Relaxed structures: F-43m CdSe(111)A on R-3m Bi2Se3(0001)

4 cells of CdSe(111)A on 4 of Bi2Se3(0001), with [1-10] along [1-210]; the film is strained by −4.0% and −4.0% in the plane and +3.5% along its normal. The learned potential PET-MAD placed the film on the substrate, for up to three pairs of terminations. DFT then relaxed up to 6 Å on each side of the interface, with the rest of the substrate held and the rest of the film rigid, and the same atoms of each slab alone.

The strained slab of F-43m CdSe(111)A alone (28 Cd and 28 Se atoms), relaxed in r2SCAN+rVV10:
56
Lattice="8.2951 0 0 -4.1476 7.1838 0 0 0 38.4" pbc="T T F"
Cd 4.162 2.15 7.634
Cd -1.85 6.095 7.633
Cd 1.933 6.071 7.634
Se 1.759 1.378 7.71
Se 6.555 1.357 7.707
Se 0.035 4.421 7.701
Se 4.189 4.768 7.734
Cd 2.069 1.194 10.344
Cd 6.278 1.19 10.342
Cd 0.032 4.729 10.338
Cd 4.183 4.765 10.392
Se 0.023 7.16 11.349
Se -2.043 3.569 11.414
Se 2.106 3.573 11.413
Se -4.123 7.159 11.413
Cd -2.04 3.56 14.026
Cd 2.108 3.56 14.026
Cd -4.114 7.152 14.026
Cd 0.034 7.152 14.026
Se 0.034 2.363 15.053
Se 4.181 2.363 15.053
Se -2.04 5.955 15.053
Se 2.108 5.955 15.053
Cd 0.034 2.363 17.679
Cd 4.182 2.363 17.679
Cd -2.04 5.955 17.679
Cd 2.108 5.955 17.679
Se 2.108 1.166 18.707
Se 6.255 1.166 18.707
Se 0.034 4.757 18.707
Se 4.181 4.757 18.707
Cd 2.108 1.165 21.333
Cd 6.255 1.165 21.333
Cd 0.034 4.757 21.333
Cd 4.182 4.757 21.333
Se -2.04 3.56 22.36
Se 2.108 3.56 22.36
Se -4.114 7.152 22.36
Se 0.034 7.152 22.36
Cd -2.04 3.56 24.986
Cd 2.108 3.56 24.986
Cd -4.114 7.152 24.986
Cd 0.034 7.152 24.986
Se 4.182 2.367 25.994
Se -2.044 5.955 25.971
Se 2.111 5.955 25.967
Se 0.034 2.357 26.081
Cd 4.198 2.542 28.62
Cd -2.191 5.895 28.585
Cd 2.258 5.871 28.578
Cd 0.064 2.24 28.734
Se 0.028 4.733 29.601
Se 6.199 1.134 29.738
Se 2.2 1.137 29.765
Se 4.184 4.783 29.877
Cd 0.064 7.018 30.761

The strained slab of F-43m CdSe(111)A alone (28 Cd and 28 Se atoms), relaxed in r2SCAN+rVV10:
56
Lattice="8.2951 0 0 -4.1476 7.1838 0 0 0 38.4" pbc="T T F"
Se 0.667 6.759 6.705
Cd 4.823 1.753 8.319
Cd -1.217 5.672 8.327
Cd 2.55 5.673 8.319
Se 4.813 4.364 9.047
Cd 0.674 1.968 9.495
Se 2.829 0.729 9.758
Se 6.814 0.726 9.754
Se 0.67 4.458 9.756
Cd 4.802 4.35 12.003
Cd 2.734 0.754 12.341
Cd 6.873 0.754 12.34
Cd 0.656 4.354 12.341
Se -1.418 3.152 13.285
Se 2.73 3.152 13.285
Se -3.491 6.744 13.285
Se 0.656 6.744 13.285
Cd -1.418 3.152 15.911
Cd 2.73 3.152 15.911
Cd -3.491 6.744 15.911
Cd 0.656 6.744 15.911
Se 0.656 1.955 16.939
Se 4.804 1.955 16.939
Se -1.418 5.547 16.939
Se 2.73 5.547 16.939
Cd 0.656 1.955 19.565
Cd 4.804 1.955 19.565
Cd -1.418 5.547 19.565
Cd 2.73 5.547 19.565
Se 2.73 0.758 20.592
Se 6.878 0.758 20.592
Se 0.656 4.35 20.592
Se 4.804 4.35 20.592
Cd 2.73 0.757 23.218
Cd 6.878 0.757 23.218
Cd 0.656 4.349 23.218
Cd 4.804 4.349 23.218
Se -1.418 3.152 24.246
Se 2.73 3.152 24.246
Se -3.491 6.744 24.246
Se 0.656 6.744 24.246
Cd -1.411 3.165 26.868
Cd 2.738 3.158 26.876
Cd -3.472 6.744 26.868
Cd 0.656 6.742 26.869
Se 0.65 1.951 27.91
Se 4.825 1.95 27.912
Se -1.409 5.55 27.859
Se 2.74 5.569 27.914
Cd 1.041 2.174 30.495
Cd 4.45 2.169 30.501
Cd 2.743 5.126 30.5
Cd -1.403 5.552 30.492
Se 2.741 0.695 31.695
Se 0.612 4.386 31.695
Se 4.875 4.385 31.691
